Relaxed structures: I4/mmm In(110) on I4/mmm Sr2ZnN2(001)

5 cells of In(110) on 4 of Sr2ZnN2(001), with [1-13] along [010]; the film is strained by +3.9% and +2.9% in the plane and −5.3% along its normal. The learned potential PET-MAD placed the film on the substrate, for up to three pairs of terminations. DFT then relaxed up to 6 Å on each side of the interface, with the rest of the substrate held and the rest of the film rigid, and the same atoms of each slab alone.

The interface (In25N32Sr32Zn16), relaxed in r2SCAN+rVV10:
105
Lattice="7.6824 0 0 0 7.6824 0 0 0 48" pbc="T T F"
Sr 0.005 0.002 6.583
Sr 3.846 0.002 6.583
Sr 0.005 3.843 6.583
Sr 3.846 3.843 6.583
N 1.924 1.92 6.873
N 5.765 1.92 6.873
N 1.924 5.762 6.873
N 5.765 5.762 6.873
Zn 1.922 1.922 8.694
Zn 5.764 1.922 8.694
Zn 1.922 5.763 8.694
Zn 5.764 5.763 8.694
N 1.92 1.92 10.517
N 5.761 1.92 10.517
N 1.92 5.762 10.517
N 5.761 5.762 10.517
Sr 3.837 0 10.699
Sr 7.678 0 10.699
Sr 3.837 3.841 10.699
Sr 7.678 3.841 10.699
Sr 1.921 1.921 13.044
Sr 5.762 1.921 13.044
Sr 1.921 5.762 13.044
Sr 5.762 5.762 13.044
N 0 0 13.24
N 3.841 0 13.24
N 0 3.841 13.24
N 3.841 3.841 13.24
Zn 0 0 15.066
Zn 3.841 0 15.066
Zn 0 3.841 15.066
Zn 3.841 3.841 15.066
N 0 0 16.892
N 3.841 0 16.892
N 0 3.841 16.892
N 3.841 3.841 16.892
Sr 1.921 1.921 17.088
Sr 5.762 1.921 17.088
Sr 1.921 5.762 17.088
Sr 5.762 5.762 17.088
Sr 0 0 19.436
Sr 3.841 0 19.436
Sr 0 3.841 19.436
Sr 3.841 3.841 19.436
N 1.921 1.921 19.632
N 5.762 1.921 19.632
N 1.921 5.762 19.632
N 5.762 5.762 19.632
Zn 1.921 1.921 21.458
Zn 5.762 1.921 21.458
Zn 1.921 5.762 21.458
Zn 5.762 5.762 21.458
N 1.921 1.921 23.284
N 5.762 1.921 23.284
N 1.921 5.762 23.284
N 5.762 5.762 23.284
Sr 0 0 23.48
Sr 3.841 0 23.48
Sr 0 3.841 23.48
Sr 3.841 3.841 23.48
Sr 1.926 1.923 25.814
Sr 5.766 1.922 25.818
Sr 1.922 5.764 25.821
Sr 5.767 5.762 25.785
N 0.005 0.002 26.025
N 3.841 0.003 26.015
N 0.005 3.844 26.007
N 3.843 3.843 26.012
Zn 3.812 0.046 27.83
Zn 0.064 0.067 27.842
Zn 0.065 3.789 27.822
Zn 3.808 3.806 27.827
Sr 5.808 5.781 29.485
N 0.059 3.82 29.646
N 3.853 3.826 29.649
N 0.052 0.049 29.671
N 3.859 0.041 29.655
Sr 5.793 1.937 29.903
Sr 1.95 5.764 29.937
Sr 1.954 1.927 30.182
In 4.293 4.274 31.889
In 7.357 4.276 31.909
In 4.234 7.316 31.921
In 7.351 7.295 31.953
In 1.944 3.357 33.595
In 1.894 0.4 33.684
In 4.911 1.983 33.841
In 5.883 6.98 35.038
In 7.001 3.909 35.174
In 2.744 5.687 35.181
In 3.329 0.144 37.272
In 6.402 1.681 37.272
In 1.793 3.217 37.272
In 4.866 4.754 37.272
In 0.256 6.29 37.272
In 1.026 0.907 39.483
In 4.099 2.443 39.483
In 7.172 3.98 39.483
In 2.562 5.516 39.483
In 5.635 7.053 39.483
In 3.331 0.143 41.695
In 6.404 1.679 41.695
In 1.794 3.216 41.695
In 4.867 4.752 41.695
In 0.258 6.289 41.695

The strained slab of I4/mmm In(110) alone (In25), relaxed in r2SCAN+rVV10:
25
Lattice="7.6824 0 0 0 7.6824 0 0 0 22.4" pbc="T T F"
In 3.584 0.23 6.503
In 6.657 1.766 6.503
In 2.047 3.303 6.503
In 5.12 4.839 6.503
In 0.511 6.376 6.503
In 1.279 0.999 8.875
In 4.352 2.536 8.875
In 7.425 4.072 8.875
In 2.815 5.609 8.875
In 5.888 7.145 8.875
In 3.584 0.231 11.203
In 6.657 1.768 11.203
In 2.048 3.304 11.203
In 5.121 4.84 11.203
In 0.511 6.377 11.203
In 1.281 0.994 13.415
In 4.354 2.53 13.415
In 7.427 4.067 13.415
In 2.817 5.603 13.415
In 5.89 7.14 13.415
In 3.586 0.23 15.627
In 6.659 1.766 15.627
In 2.049 3.303 15.627
In 5.122 4.839 15.627
In 0.513 6.376 15.627
